Relaxed point defects in HgSiCu2Te4 (I-42m)

Each is one defect in a periodic cell, named by the atoms that it adds and removes. Nearby atoms may have rearranged, and its site needn't be the most stable one. Unless it was free, the lattice is the bulk crystal's, which may come from another functional.

One Te vacancy (Cu12Hg6Si6Te23, charge -2), relaxed in r2SCAN+rVV10:
47
Lattice="3.0579 -9.1738 -5.89 3.0579 9.1738 -5.89 9.1738 -3.0579 5.89" pbc="T T T"
Cu 6.003 -2.96 -9.097
Cu 9.165 -0.261 -8.634
Cu 5.862 3.05 -8.645
Te 4.735 -4.683 -7.694
Te 7.426 -1.586 -7.432
Te 4.57 1.273 -7.443
Si 5.845 -6.313 -5.965
Si 6.081 -0.078 -5.898
Hg 9.196 -3.217 -5.806
Te 13.729 -4.519 -4.634
Te 7.397 -4.842 -4.407
Te 4.706 4.739 -4.372
Te 4.641 -1.452 -4.308
Te 10.812 -1.411 -4.332
Te 7.494 1.376 -4.341
Hg 4.434 -7.816 -4.03
Cu 9.108 -6.172 -3.058
Cu 12.21 -3.191 -3.083
Cu 6.089 -3.133 -3.03
Cu 9.147 -0.021 -2.973
Cu 6.113 3.091 -3.034
Cu 2.996 -0.044 -2.949
Te 7.748 -7.846 -1.657
Te 10.535 -4.54 -1.676
Te 4.437 1.69 -1.725
Te 10.577 1.66 -1.663
Te 7.797 4.463 -1.684
Te 4.441 -4.532 -1.637
Te 7.726 -1.711 -1.649
Te 10.727 -10.687 -1.435
Te 1.547 -1.518 -1.433
Si 9.216 -9.251 -0.076
Hg 12.302 -6.192 -0.149
Si 9.163 -3.104 -0.069
Si 3.02 -3.026 -0.113
Hg 6.058 0.063 -0.12
Hg 6.149 -6.171 -0.04
Hg 12.158 0.003 0.019
Si 9.207 3.097 -0.034
Te 10.602 -7.784 1.535
Te 4.446 -1.634 1.536
Te 7.761 1.637 1.503
Te 7.759 -4.469 1.574
Te 10.512 -1.688 1.576
Cu 9.268 -6.069 2.949
Cu 6.165 -2.957 2.948
Cu 9.094 -0.024 2.941

One Te vacancy (Cu12Hg6Si6Te23, charge -1, atomic moments summing to 0.6 μB), relaxed in r2SCAN+rVV10:
47
Lattice="3.0579 -9.1738 -5.89 3.0579 9.1738 -5.89 9.1738 -3.0579 5.89" pbc="T T T"
Cu 6.002 -3.032 -9.05
Cu 9.193 -0.223 -8.663
Cu 5.887 3.063 -8.672
Te 4.686 -4.724 -7.648
Te 7.408 -1.525 -7.503
Te 4.593 1.278 -7.499
Si 5.975 -6.208 -5.98
Hg 9.217 -3.116 -5.922
Si 6.065 -0.059 -5.904
Te 13.72 -4.585 -4.578
Te 7.448 -4.767 -4.42
Te 4.697 4.695 -4.366
Te 4.63 -1.444 -4.31
Te 10.819 -1.41 -4.337
Te 7.494 1.357 -4.332
Hg 4.636 -7.61 -4.087
Cu 9.103 -6.16 -3.073
Cu 12.199 -3.195 -3.094
Cu 6.075 -3.126 -3.03
Cu 9.149 -0.041 -2.976
Cu 6.106 3.052 -3.018
Cu 2.957 -0.072 -2.938
Te 10.528 -4.535 -1.681
Te 7.726 -1.719 -1.653
Te 4.414 1.645 -1.699
Te 10.562 1.643 -1.663
Te 7.786 4.431 -1.675
Te 7.745 -7.812 -1.641
Te 4.437 -4.525 -1.631
Te 10.72 -10.726 -1.408
Te 1.516 -1.533 -1.412
Si 9.216 -9.252 -0.084
Hg 12.255 -6.165 -0.118
Si 9.148 -3.117 -0.062
Si 2.998 -3.032 -0.094
Hg 6.082 0.02 -0.104
Hg 6.13 -6.152 -0.021
Hg 12.15 -0.023 -0.005
Si 9.195 3.061 -0.021
Te 10.588 -7.784 1.537
Te 4.445 -1.652 1.542
Te 7.743 1.615 1.52
Te 7.754 -4.479 1.587
Te 10.506 -1.697 1.574
Cu 9.059 -0.062 2.945
Cu 9.254 -6.085 2.962
Cu 6.157 -2.972 2.959

One Si vacancy (Cu12Hg6Si5Te24, charge -4), loosely relaxed in r2SCAN+rVV10:
47
Lattice="3.0579 -9.1738 -5.89 3.0579 9.1738 -5.89 9.1738 -3.0579 5.89" pbc="T T T"
Hg 6.133 -0.044 -11.71
Cu 6.212 -3 -8.807
Cu 9.123 -0.08 -8.804
Cu 6.012 3.023 -8.819
Te 4.73 -4.687 -7.476
Te 7.403 -1.282 -7.413
Te 4.835 1.274 -7.437
Hg 9.08 -2.933 -6.11
Hg 3.253 2.974 -6.087
Si 6.116 -6.125 -5.897
Si 12.189 0.005 -5.897
Si 6.135 6.071 -5.891
Hg 3.164 -2.93 -5.665
Hg 9.019 2.933 -5.652
Te 4.853 -1.279 -4.361
Te 7.35 1.242 -4.386
Te 4.712 -7.504 -4.267
Te 7.515 -4.689 -4.319
Te 10.782 -1.395 -4.333
Te 4.725 4.704 -4.294
Te 13.613 -4.706 -4.214
Cu 6.023 -3.035 -2.977
Cu 3.109 -0.073 -2.996
Cu 9.116 0.095 -3.019
Cu 6.205 3.005 -3.006
Cu 9.143 -6.101 -2.939
Cu 12.251 -2.935 -2.92
Cu 12.226 3.057 -2.939
Te 7.794 -1.678 -1.653
Te 10.585 -10.584 -1.57
Te 7.739 -7.77 -1.596
Te 4.457 -4.506 -1.586
Te 10.591 -4.446 -1.597
Te 1.667 -1.662 -1.576
Te 10.578 1.634 -1.568
Te 4.46 1.662 -1.628
Te 7.78 4.442 -1.579
Hg 6.134 -0.022 -0.063
Si 9.202 -3.038 -0.009
Si 9.213 3.075 0.004
Te 10.56 -7.756 1.553
Te 7.778 -4.455 1.565
Te 4.475 -1.644 1.574
Te 10.619 -1.629 1.581
Te 7.764 1.668 1.587
Cu 6.115 -3.06 2.943
Cu 9.191 0.005 2.948

One Si vacancy (Cu12Hg6Si5Te24, charge -2), relaxed in r2SCAN+rVV10:
47
Lattice="3.0579 -9.1738 -5.89 3.0579 9.1738 -5.89 9.1738 -3.0579 5.89" pbc="T T T"
Hg 6.131 -0.028 -11.723
Cu 6.179 -3.035 -8.851
Cu 9.127 -0.057 -8.817
Cu 6.048 3.032 -8.814
Te 4.716 -4.684 -7.481
Te 7.379 -1.286 -7.51
Te 4.84 1.264 -7.506
Hg 9.043 -2.907 -6.046
Hg 3.241 2.921 -6.015
Si 6.134 -6.11 -5.93
Si 12.21 0.003 -5.887
Si 6.132 6.093 -5.876
Hg 3.16 -2.954 -5.653
Hg 9.054 2.964 -5.691
Te 4.867 -1.248 -4.463
Te 7.411 1.272 -4.393
Te 4.735 -7.486 -4.299
Te 7.497 -4.653 -4.318
Te 13.593 -4.715 -4.257
Te 10.774 -1.385 -4.303
Te 4.742 4.675 -4.286
Cu 5.981 -2.995 -3
Cu 3.135 -0.119 -3.012
Cu 9.132 0.103 -2.965
Cu 6.239 3.003 -2.983
Cu 9.124 -6.084 -2.948
Cu 12.211 -2.983 -2.898
Cu 12.229 3.054 -2.915
Cu 9.18 6.102 -2.941
Te 7.78 -1.675 -1.657
Te 10.587 -10.586 -1.571
Te 7.744 -7.762 -1.583
Te 4.464 -4.482 -1.583
Te 10.576 -4.475 -1.57
Te 1.671 -1.656 -1.57
Te 4.473 1.647 -1.648
Te 7.765 4.469 -1.563
Te 10.601 1.632 -1.545
Hg 6.121 -0.03 -0.065
Si 9.191 -3.041 -0.001
Si 9.174 3.051 0.018
Te 10.567 -7.757 1.591
Te 7.785 -4.46 1.586
Te 4.484 -1.641 1.603
Te 10.631 -1.65 1.596
Te 7.738 1.653 1.598
Cu 9.19 -0.002 2.947

One Si vacancy (Cu12Hg6Si5Te24, charge -3, atomic moments summing to 0.7 μB), loosely relaxed in r2SCAN+rVV10:
47
Lattice="3.0579 -9.1738 -5.89 3.0579 9.1738 -5.89 9.1738 -3.0579 5.89" pbc="T T T"
Hg 6.132 -0.032 -11.718
Cu 6.192 -3.023 -8.845
Cu 9.13 -0.07 -8.813
Cu 6.039 3.026 -8.817
Te 4.72 -4.681 -7.482
Te 7.385 -1.284 -7.479
Te 4.834 1.267 -7.488
Hg 9.047 -2.906 -6.057
Hg 3.251 2.928 -6.026
Si 6.128 -6.113 -5.922
Si 12.199 0.006 -5.895
Si 6.133 6.083 -5.886
Hg 9.042 2.954 -5.666
Hg 3.164 -2.946 -5.648
Te 4.861 -1.255 -4.425
Te 7.389 1.254 -4.392
Te 4.732 -7.494 -4.285
Te 7.496 -4.663 -4.316
Te 10.78 -1.387 -4.312
Te 4.738 4.683 -4.29
Te 13.6 -4.716 -4.249
Cu 5.987 -3.001 -2.988
Cu 3.131 -0.102 -3.004
Cu 9.13 0.102 -2.978
Cu 6.231 3.001 -2.994
Cu 9.126 -6.085 -2.947
Cu 12.224 -2.974 -2.911
Cu 12.229 3.055 -2.921
Cu 9.177 6.108 -2.945
Te 7.785 -1.678 -1.655
Te 10.584 -10.583 -1.572
Te 7.739 -7.764 -1.59
Te 4.463 -4.493 -1.582
Te 10.583 -4.467 -1.578
Te 1.67 -1.656 -1.573
Te 4.469 1.653 -1.64
Te 7.764 4.465 -1.566
Te 10.601 1.629 -1.546
Hg 6.129 -0.028 -0.067
Si 9.197 -3.038 -0.007
Si 9.186 3.058 0.005
Te 10.563 -7.761 1.577
Te 7.786 -4.456 1.58
Te 4.482 -1.643 1.585
Te 10.626 -1.646 1.596
Te 7.745 1.662 1.594
Cu 9.189 0.002 2.944

One Si vacancy (Cu12Hg6Si5Te24, charge -1, atomic moments summing to 0.7 μB), relaxed in r2SCAN+rVV10:
47
Lattice="3.0579 -9.1738 -5.89 3.0579 9.1738 -5.89 9.1738 -3.0579 5.89" pbc="T T T"
Hg 6.126 -0.025 -11.736
Cu 6.174 -3.036 -8.833
Cu 9.128 -0.065 -8.798
Cu 6.052 3.029 -8.798
Te 4.714 -4.692 -7.477
Te 7.383 -1.306 -7.47
Te 4.817 1.275 -7.483
Hg 9.068 -2.932 -6.047
Hg 3.208 2.948 -6.013
Si 6.131 -6.114 -5.917
Si 12.221 -0.002 -5.885
Hg 3.147 -2.971 -5.68
Hg 9.071 2.967 -5.688
Te 4.853 -1.282 -4.451
Te 7.401 1.287 -4.398
Te 4.727 -7.505 -4.287
Te 7.519 -4.67 -4.316
Te 13.603 -4.707 -4.258
Te 10.781 -1.39 -4.307
Te 4.734 4.688 -4.295
Cu 6.007 -3.03 -3.01
Cu 3.131 -0.089 -3.022
Cu 9.14 0.102 -2.994
Cu 6.226 3.025 -2.994
Cu 9.132 -6.1 -2.942
Cu 12.209 -2.986 -2.892
Cu 12.227 3.058 -2.93
Cu 9.177 6.104 -2.941
Te 7.773 -1.657 -1.662
Te 10.587 -10.589 -1.577
Te 7.74 -7.764 -1.569
Te 4.465 -4.479 -1.58
Te 10.579 -4.483 -1.571
Te 1.677 -1.646 -1.594
Te 10.594 1.644 -1.565
Te 4.482 1.654 -1.65
Te 7.769 4.465 -1.57
Hg 6.12 -0.018 -0.055
Si 3.073 -3.059 0.008
Si 9.191 -3.035 -0.013
Si 9.175 3.053 0.024
Te 10.578 -7.763 1.603
Te 7.784 -4.448 1.582
Te 4.483 -1.636 1.608
Te 10.625 -1.643 1.592
Te 7.743 1.644 1.597
Cu 9.186 -0.003 2.952

One interstitial Te atom (Cu12Hg6Si6Te25, charge -2), loosely relaxed in r2SCAN+rVV10:
49
Lattice="3.0579 -9.1738 -5.89 3.0579 9.1738 -5.89 9.1738 -3.0579 5.89" pbc="T T T"
Cu 6.04 -2.996 -8.806
Cu 6.123 3.026 -8.821
Cu 9.133 0.002 -8.746
Te 4.713 -4.712 -7.453
Te 4.672 1.334 -7.531
Te 7.487 -1.436 -7.41
Si 6.087 -6.141 -5.866
Hg 9.191 -3.169 -5.938
Si 5.944 -0.132 -5.911
Si 12.202 -0.035 -5.881
Hg 15.205 -3.13 -5.807
Si 6.132 6.05 -5.832
Hg 9.395 3.069 -5.584
Hg 3.543 2.704 -5.381
Te 4.501 -1.538 -4.358
Te 7.282 1.347 -4.413
Te 4.686 -7.567 -4.286
Te 7.437 -4.716 -4.268
Te 13.558 -4.736 -4.276
Te 10.734 -1.373 -4.325
Te 10.774 -7.459 -4.104
Te 4.747 4.795 -4.125
Cu 5.837 -3.218 -3.014
Cu 12.163 -3.027 -3.009
Cu 8.924 0.003 -2.973
Cu 9.166 6.088 -2.966
Cu 9.062 -6.069 -2.875
Cu 6.135 3.05 -2.866
Te 10.206 2.329 -2.688
Cu 3.272 -0.161 -2.628
Te 7.364 -1.684 -1.78
Te 10.472 -4.315 -1.653
Te 10.553 -10.613 -1.556
Te 7.748 -7.766 -1.537
Te 1.645 -1.724 -1.491
Te 7.807 4.43 -1.525
Te 4.444 -4.618 -1.442
Te 4.563 1.646 -1.43
Te 10.176 0.009 -0.72
Hg 12.025 -6.106 -0.178
Si 9.403 -2.477 -0.177
Si 9.318 2.795 -0.098
Hg 6.247 -0.029 0.209
Te 7.974 -4.033 1.399
Te 10.625 -7.819 1.559
Te 4.417 -1.657 1.657
Te 10.754 -1.797 2.01
Cu 9.388 -5.863 2.599
Cu 9.179 -0.03 3.004

One interstitial Te atom (Cu12Hg6Si6Te25, charge -1, atomic moments summing to 0.6 μB), loosely relaxed in r2SCAN+rVV10:
49
Lattice="3.0579 -9.1738 -5.89 3.0579 9.1738 -5.89 9.1738 -3.0579 5.89" pbc="T T T"
Cu 6.091 2.984 -8.865
Cu 6.053 -3.038 -8.816
Cu 9.168 -0.026 -8.804
Te 4.696 1.271 -7.563
Te 7.505 -1.44 -7.463
Te 4.686 -4.697 -7.447
Si 6.083 -6.12 -5.87
Hg 9.129 -3.085 -5.858
Hg 15.222 -3.102 -5.859
Si 6.038 -0.094 -5.928
Si 12.18 -0.025 -5.887
Si 6.114 6.043 -5.849
Hg 3.595 2.671 -5.439
Te 7.393 1.392 -4.403
Te 4.7 -7.576 -4.304
Te 13.597 -4.786 -4.34
Te 4.595 -1.48 -4.349
Te 10.763 -1.37 -4.276
Te 7.429 -4.71 -4.249
Te 10.759 -7.462 -4.128
Te 4.753 4.758 -4.137
Cu 5.866 -3.188 -2.975
Cu 12.175 -3.115 -3.046
Cu 9.181 6.056 -2.973
Cu 9.05 -6.085 -2.869
Cu 8.97 -0.01 -2.94
Cu 6.174 3.05 -2.874
Cu 3.288 -0.135 -2.66
Te 10.247 2.304 -2.444
Te 7.409 -1.681 -1.729
Te 10.523 -10.608 -1.567
Te 10.465 -4.331 -1.64
Te 7.707 -7.771 -1.537
Te 4.378 -4.603 -1.521
Te 1.668 -1.703 -1.513
Te 4.555 1.677 -1.457
Te 7.73 4.52 -1.499
Te 10.236 0.017 -0.623
Hg 12.065 -6.057 -0.125
Si 9.357 -2.548 -0.126
Si 9.191 2.9 -0.104
Hg 6.231 -6.028 0.189
Hg 6.181 -0.011 0.182
Te 7.924 -4.163 1.411
Te 10.615 -7.817 1.545
Te 4.436 -1.697 1.631
Te 10.696 -1.802 2.037
Cu 9.387 -5.907 2.643
Cu 9.143 -0.01 3.022

One interstitial Te atom (Cu12Hg6Si6Te25, charge -3, atomic moments summing to 0.7 μB), loosely relaxed in r2SCAN+rVV10:
49
Lattice="3.0579 -9.1738 -5.89 3.0579 9.1738 -5.89 9.1738 -3.0579 5.89" pbc="T T T"
Cu 6.04 -2.991 -8.795
Cu 6.105 3.006 -8.822
Cu 9.147 0.006 -8.745
Te 4.661 1.325 -7.516
Te 4.709 -4.693 -7.428
Te 7.491 -1.429 -7.406
Si 6.092 -6.138 -5.864
Hg 9.193 -3.186 -5.948
Si 5.931 -0.142 -5.9
Si 12.208 -0.036 -5.884
Hg 15.189 -3.131 -5.804
Si 6.121 6.034 -5.805
Hg 9.393 3.094 -5.577
Hg 3.481 2.661 -5.355
Te 4.478 -1.55 -4.356
Te 7.248 1.351 -4.424
Te 4.689 -7.568 -4.285
Te 7.432 -4.721 -4.259
Te 13.55 -4.738 -4.271
Te 10.743 -1.378 -4.342
Te 10.804 -7.462 -4.108
Te 4.716 4.776 -4.129
Cu 5.792 -3.254 -3.021
Cu 12.157 -3.031 -3.007
Cu 8.933 -0.01 -3.032
Cu 9.085 -6.071 -2.886
Cu 6.125 3.063 -2.866
Te 10.188 2.395 -2.783
Cu 3.32 -0.178 -2.556
Te 7.347 -1.713 -1.823
Te 10.575 -10.591 -1.572
Te 10.438 -4.273 -1.648
Te 7.76 -7.756 -1.535
Te 1.663 -1.728 -1.462
Te 7.815 4.435 -1.537
Te 4.415 -4.638 -1.427
Te 4.597 1.649 -1.389
Te 10.128 0 -0.748
Hg 11.978 -6.067 -0.184
Si 9.381 -2.408 -0.15
Si 9.35 2.774 -0.15
Hg 6.309 -0.067 0.202
Te 8.009 -3.996 1.382
Te 10.616 -7.809 1.568
Te 4.424 -1.663 1.663
Te 10.808 -1.848 2.064
Cu 9.398 -5.831 2.624
Cu 6.134 -3.084 2.919
Cu 9.233 -0.033 2.981

One interstitial Hg atom (Cu12Hg7Si6Te24, charge +2), relaxed in r2SCAN+rVV10:
49
Lattice="3.0579 -9.1738 -5.89 3.0579 9.1738 -5.89 9.1738 -3.0579 5.89" pbc="T T T"
Cu 6.062 -3.043 -8.857
Cu 6.081 3.074 -8.797
Cu 9.072 0.062 -8.719
Te 4.637 -4.691 -7.548
Te 7.456 -1.429 -7.459
Te 4.705 1.386 -7.479
Si 6.032 -6.021 -5.91
Hg 9.21 -3.008 -5.902
Si 6.087 -0.013 -5.862
Hg 9.096 2.982 -5.864
Hg 3.102 3.087 -5.931
Si 6.106 6.086 -5.922
Hg 3.077 -3.108 -5.835
Si 12.199 0.015 -5.83
Hg 3.239 9.093 -5.778
Te 4.709 -7.446 -4.258
Te 7.514 -4.665 -4.341
Te 13.637 -4.672 -4.319
Te 4.71 -1.431 -4.266
Te 4.682 4.754 -4.306
Te 10.794 -1.394 -4.239
Te 7.478 1.374 -4.235
Cu 12.239 -3.05 -2.957
Cu 6.141 3.134 -2.998
Cu 9.085 -6.098 -2.95
Cu 6.134 -3.065 -2.902
Cu 3.088 -0.027 -2.928
Cu 9.117 -0.024 -2.891
Cu 12.237 3.021 -2.898
Te 10.685 -4.591 -1.669
Te 4.338 1.834 -1.725
Te 7.764 -7.774 -1.57
Te 4.475 -4.48 -1.582
Te 1.677 -1.673 -1.617
Te 10.559 1.631 -1.6
Te 7.796 4.511 -1.641
Te 7.841 -1.761 -1.543
Te 10.625 -10.609 -1.414
Si 9.328 -3.232 -0.083
Si 9.216 3.115 -0.069
Hg 5.502 0.55 0.317
Hg 7.455 -1.345 1.256
Te 10.656 -1.714 1.549
Te 10.571 -7.763 1.633
Te 7.817 -4.559 1.554
Te 7.779 1.772 1.595
Te 4.314 -1.641 1.694
Cu 6.208 -3.019 2.916
Cu 9.14 -0.075 2.913

One interstitial Hg atom (Cu12Hg7Si6Te24, charge +1, atomic moments summing to 0.7 μB), relaxed in r2SCAN+rVV10:
49
Lattice="3.0579 -9.1738 -5.89 3.0579 9.1738 -5.89 9.1738 -3.0579 5.89" pbc="T T T"
Cu 6.071 -3.051 -8.843
Cu 6.083 3.073 -8.786
Cu 9.068 0.063 -8.705
Te 4.637 -4.697 -7.532
Te 4.696 1.389 -7.47
Te 7.449 -1.422 -7.443
Si 6.047 -6.027 -5.91
Hg 9.202 -3.012 -5.878
Si 6.072 -0.014 -5.853
Hg 9.124 2.988 -5.882
Si 6.064 6.084 -5.898
Hg 3.206 -9.175 -5.794
Hg 3.067 -3.103 -5.838
Si 12.234 -0.003 -5.82
Te 7.527 -4.694 -4.327
Te 13.676 -4.644 -4.309
Te 4.718 -1.448 -4.257
Te 7.476 1.393 -4.255
Te 4.65 4.72 -4.309
Te 4.729 -7.433 -4.24
Te 10.805 -1.385 -4.239
Cu 9.114 -6.131 -2.956
Cu 6.138 3.133 -2.989
Cu 6.129 -3.1 -2.917
Cu 12.231 -3.058 -2.95
Cu 3.104 -0.05 -2.916
Cu 9.139 0.023 -2.932
Cu 12.24 3.033 -2.89
Te 10.677 -4.598 -1.655
Te 4.356 1.808 -1.708
Te 7.782 -7.794 -1.565
Te 4.461 -4.471 -1.564
Te 7.881 -1.767 -1.648
Te 1.655 -1.658 -1.593
Te 10.549 1.664 -1.593
Te 7.785 4.53 -1.639
Te 10.61 -10.599 -1.45
Si 9.305 -3.205 -0.098
Hg 12.221 0.013 -0.038
Si 9.222 3.172 -0.05
Hg 5.51 0.504 0.335
Hg 7.438 -1.328 1.216
Te 7.823 -4.562 1.547
Te 10.578 -7.76 1.649
Te 10.67 -1.75 1.558
Te 7.829 1.802 1.571
Te 4.243 -1.685 1.714
Cu 6.191 -3.034 2.887
Cu 9.161 -0.075 2.886

One interstitial Si atom (Cu12Hg6Si7Te24, charge +2), relaxed in r2SCAN+rVV10:
49
Lattice="3.0579 -9.1738 -5.89 3.0579 9.1738 -5.89 9.1738 -3.0579 5.89" pbc="T T T"
Cu 6.035 -3.094 -8.833
Cu 9.113 0.018 -8.751
Cu 6.071 3.078 -8.832
Te 4.627 -4.75 -7.504
Te 7.449 -1.432 -7.494
Te 4.694 1.415 -7.486
Si 6.077 -6.097 -5.904
Hg 9.153 -3.016 -5.894
Si 6.099 0.011 -5.896
Hg 9.079 3.016 -5.927
Hg 3.101 3.134 -5.935
Si 6.122 6.081 -5.903
Si 12.158 0.069 -5.835
Hg 3.285 8.965 -5.648
Te 7.505 -4.69 -4.325
Te 13.594 -4.695 -4.25
Te 4.705 -1.416 -4.321
Te 10.797 -1.391 -4.275
Te 7.489 1.414 -4.278
Te 4.69 4.76 -4.292
Te 4.718 -7.473 -4.243
Cu 6.099 -3.064 -2.966
Cu 9.138 0.008 -2.965
Cu 6.135 3.131 -2.993
Cu 9.122 -6.077 -2.937
Cu 12.201 -3.028 -2.919
Cu 3.119 -0.028 -2.928
Cu 12.242 3.06 -2.875
Te 4.429 1.748 -1.673
Te 7.752 -7.751 -1.602
Te 4.459 -4.468 -1.613
Te 10.537 -4.437 -1.606
Te 1.699 -1.664 -1.6
Te 7.736 -1.64 -1.647
Te 10.548 1.657 -1.611
Te 7.766 4.517 -1.619
Te 10.613 -10.657 -1.322
Hg 6.018 0.145 -0.105
Hg 12.195 -6.088 -0.025
Si 9.143 -3.019 -0.007
Si 9.201 3.114 -0.039
Te 10.56 -7.729 1.611
Te 7.782 -4.525 1.582
Te 10.673 -1.685 1.576
Te 4.386 -1.589 1.599
Te 7.754 1.739 1.584
Si 7.526 -1.464 1.708
Cu 6.154 -2.988 2.933
Cu 9.096 -0.119 2.915

One interstitial Si atom (Cu12Hg6Si7Te24, charge +1, atomic moments summing to 0.6 μB), relaxed in r2SCAN+rVV10:
49
Lattice="3.0579 -9.1738 -5.89 3.0579 9.1738 -5.89 9.1738 -3.0579 5.89" pbc="T T T"
Cu 6.029 -3.093 -8.83
Cu 9.105 0.001 -8.764
Cu 6.083 3.062 -8.841
Te 4.623 -4.746 -7.489
Te 7.45 -1.44 -7.482
Te 4.704 1.389 -7.505
Si 6.099 -6.086 -5.901
Hg 9.174 -3.03 -5.894
Si 6.083 -0.009 -5.893
Si 12.179 0.043 -5.852
Hg 9.101 2.966 -5.947
Hg 3.112 3.079 -5.915
Si 6.077 6.055 -5.897
Hg 3.266 9.024 -5.693
Te 4.743 -7.468 -4.253
Te 10.88 -7.338 -4.266
Te 7.518 -4.686 -4.313
Te 13.619 -4.65 -4.25
Te 4.687 -1.429 -4.319
Te 10.804 -1.39 -4.273
Te 7.467 1.415 -4.296
Te 4.662 4.727 -4.287
Cu 6.084 -3.075 -2.968
Cu 9.141 0.038 -2.989
Cu 6.141 3.132 -2.975
Cu 9.146 -6.037 -2.895
Cu 12.163 -3.053 -2.887
Cu 3.14 -0.028 -2.896
Cu 12.242 3.019 -2.896
Te 7.73 -1.624 -1.696
Te 7.778 -7.786 -1.635
Te 4.445 -4.481 -1.603
Te 1.682 -1.682 -1.61
Te 10.557 1.644 -1.589
Te 4.465 1.734 -1.627
Te 7.799 4.528 -1.633
Te 10.477 -4.371 -1.511
Te 10.61 -10.654 -1.387
Hg 12.155 -6.062 -0.055
Hg 6.05 0.148 -0.016
Si 9.235 3.15 -0.032
Si 9.02 -2.914 0.106
Te 10.575 -7.758 1.595
Te 7.737 -4.608 1.579
Te 10.717 -1.67 1.611
Te 4.322 -1.645 1.586
Si 7.538 -1.422 1.596
Cu 6.176 -2.987 2.848
Cu 9.109 -0.104 2.876

Te in place of one Cu atom (Cu11Hg6Si6Te25, charge +3), relaxed in r2SCAN+rVV10:
48
Lattice="3.0579 -9.1738 -5.89 3.0579 9.1738 -5.89 9.1738 -3.0579 5.89" pbc="T T T"
Cu 6.107 -3.074 -8.845
Te 6.079 3.037 -8.847
Cu 9.231 -0.095 -8.74
Te 4.728 -4.765 -7.52
Te 7.509 -1.449 -7.483
Te 4.409 1.164 -7.258
Hg 3.261 -2.957 -6.033
Si 6.206 -6.094 -5.942
Hg 9.209 -3.073 -5.892
Si 6.173 -0.058 -5.86
Si 12.188 -0.028 -5.924
Si 6.068 6.185 -5.85
Hg 9.312 2.9 -5.724
Te 4.938 -7.822 -4.516
Te 13.627 -4.753 -4.285
Te 7.541 -4.712 -4.287
Te 4.724 -1.393 -4.257
Te 10.811 -1.38 -4.293
Te 7.5 1.407 -4.267
Te 4.734 4.721 -4.274
Cu 9.157 -6.132 -2.97
Cu 12.139 -3.137 -3.048
Cu 6.205 -3.001 -3.002
Cu 3.068 0.017 -2.954
Cu 9.159 -0.001 -2.961
Cu 6.122 3.063 -2.941
Cu 12.116 3.159 -2.859
Cu 9.142 6.141 -2.918
Te 10.569 -10.556 -1.61
Te 7.767 -7.773 -1.623
Te 10.548 -4.503 -1.606
Te 1.673 -1.652 -1.641
Te 7.8 -1.638 -1.576
Te 4.498 1.637 -1.623
Te 10.524 1.661 -1.606
Te 7.765 4.463 -1.605
Te 4.714 -4.273 -1.395
Hg 12.071 5.984 -0.117
Si 9.199 -3.057 -0.002
Hg 6.164 0.032 0.003
Si 9.138 3.056 -0.002
Hg 12.086 0.176 0.148
Te 10.366 -7.43 1.39
Te 7.733 -4.398 1.604
Te 10.571 -1.658 1.629
Te 4.498 -1.63 1.58
Te 7.768 1.656 1.612
Cu 9.158 -0.006 2.932

Te in place of one Cu atom (Cu11Hg6Si6Te25, charge +1), loosely relaxed in r2SCAN+rVV10:
48
Lattice="3.0579 -9.1738 -5.89 3.0579 9.1738 -5.89 9.1738 -3.0579 5.89" pbc="T T T"
Cu 6.06 -3.042 -8.869
Cu 9.157 -0.024 -8.823
Te 6.864 2.813 -8.137
Te 4.671 -4.687 -7.51
Te 7.458 -1.393 -7.523
Te 4.479 1.279 -7.358
Si 6.131 -6.079 -5.981
Hg 9.109 -3.064 -5.929
Si 6.036 -0.087 -5.873
Hg 9.41 2.785 -5.566
Te 4.819 -7.772 -4.615
Te 10.759 -1.39 -4.38
Te 7.484 -4.702 -4.307
Te 13.581 -4.723 -4.32
Te 4.632 -1.477 -4.29
Te 7.412 1.364 -4.263
Te 4.69 4.773 -4.32
Cu 12.12 -3.079 -3.057
Cu 9.151 -6.096 -2.996
Cu 6.197 -2.958 -3.004
Cu 3.047 0.004 -2.965
Cu 9.202 0.059 -3.002
Cu 6.089 3.112 -3
Cu 9.185 6.069 -2.97
Te 10.502 -10.502 -1.698
Te 7.72 -7.739 -1.673
Te 4.472 1.673 -1.661
Te 10.558 1.729 -1.664
Te 10.562 -4.481 -1.609
Te 1.642 -1.652 -1.633
Te 7.84 -1.574 -1.612
Te 7.728 4.482 -1.628
Te 4.966 -4.058 -1.066
Hg 11.956 6.018 -0.221
Si 9.094 -9.14 -0.08
Si 9.182 -3.045 -0.034
Hg 6.089 0.011 -0.023
Si 9.118 3.066 -0.049
Hg 12.102 -6.212 0.057
Si 3.03 -2.911 0.057
Hg 12.086 0.164 0.075
Te 10.544 -7.949 1.572
Te 10.572 -1.642 1.592
Te 7.743 1.669 1.56
Te 7.88 -4.443 1.666
Te 4.492 -1.607 1.675
Cu 9.281 -6.19 2.863
Cu 9.171 0.031 2.895
